Relaxed surfaces of Dy2O3 (P-3m1)

Miller indices refer to the conventional cell with roughly a = 3.7 Å, c = 5.8 Å. A slab's termination, or an adsorbate's site, needn't be the most stable one. Unless it was free, the lattice is the bulk crystal's, which may come from another functional.

A (10-11) slab (24 Dy and 36 O atoms), relaxed in r2SCAN:
60
Lattice="3.656 0 0 0 13.2309 0 0 0 32.1354" pbc="T T F"
O 1.699 4.043 8.15
O 0.234 7.905 8.317
O 1.87 11.232 8.269
Dy 2.069 9.19 8.837
Dy 1.65 6.088 8.997
Dy 3.521 3.255 9.122
Dy 0.024 12.154 9.325
O 3.632 1.188 9.985
O 3.563 5.365 10.043
O 3.627 10.099 10.534
O 1.879 7.693 10.561
O 1.831 12.438 10.632
O 1.803 3.338 10.853
Dy 1.8 1.226 11.499
Dy 0.048 8.014 11.686
Dy 3.647 4.279 12.143
Dy 1.836 10.97 12.176
O 0.005 6.359 13.082
O 3.651 2.052 13.167
O 1.83 8.699 13.291
O 1.827 13.012 13.252
O 1.824 4.412 13.409
O 0.004 10.998 13.353
Dy 1.833 6.403 14.395
Dy 3.655 13.045 14.429
Dy 1.828 2.827 14.875
Dy 0.002 9.446 14.918
O 1.831 4.888 16.031
O 0.002 7.18 15.957
O 0.001 11.478 15.977
O 1.828 0.551 16.137
O 0 2.843 16.063
O 1.83 9.483 16.117
Dy 0.003 4.904 17.219
Dy 1.829 11.516 17.175
Dy 3.653 1.328 17.699
Dy 1.832 7.917 17.665
O 0.007 3.319 18.684
O 1.827 9.964 18.741
O 0.004 7.949 18.842
O 0.001 12.263 18.803
O 1.836 5.679 18.927
O 1.825 1.372 19.012
Dy 3.651 9.992 19.918
Dy 1.84 3.451 19.951
Dy 1.783 12.947 20.408
Dy 0.031 6.504 20.595
O 0.028 4.392 21.241
O 3.608 0.038 21.533
O 0 8.524 21.462
O 1.86 10.863 21.56
O 1.924 2.366 22.051
O 1.855 6.543 22.108
Dy 1.807 8.808 22.769
Dy 1.966 4.476 22.972
Dy 0.181 1.643 23.097
Dy 3.418 11.771 23.257
O 3.617 9.73 23.825
O 1.597 13.056 23.777
O 0.132 3.688 23.944

A (01-13) slab (14 Dy and 21 O atoms), relaxed in r2SCAN:
35
Lattice="3.656 0 0 -1.828 11.1338 0 0 0 26.619" pbc="T T F"
O 0 2.89 7.606
Dy 1.828 1.728 7.978
O 0 0.228 8.537
O 1.828 8.371 8.951
O 1.828 5.439 9.142
Dy 0 9.475 9.116
Dy 0 4.332 9.272
O 1.828 2.591 9.972
Dy 1.828 6.992 10.688
Dy 0 0.939 10.81
O 0 10.873 10.783
O 0 8.191 11.006
O 0 5.281 11.462
O 0 2.507 12.319
Dy 1.828 3.754 12.303
Dy 0 9.644 12.698
O 1.828 10.919 12.78
O 1.828 8.103 13.309
O 1.828 5.288 13.839
Dy 0 6.563 13.921
Dy 0 1.319 14.316
O 1.828 2.566 14.3
O 0 10.926 15.157
O 0 8.016 15.613
Dy 1.828 4.134 15.809
O 0 5.334 15.836
Dy 1.828 9.215 15.931
O 0 2.482 16.647
Dy 1.828 0.741 17.347
Dy 0 6.732 17.503
O 1.828 10.768 17.477
O 1.828 7.836 17.668
O 1.828 4.845 18.081
Dy 0 3.345 18.641
O 1.828 2.183 19.013
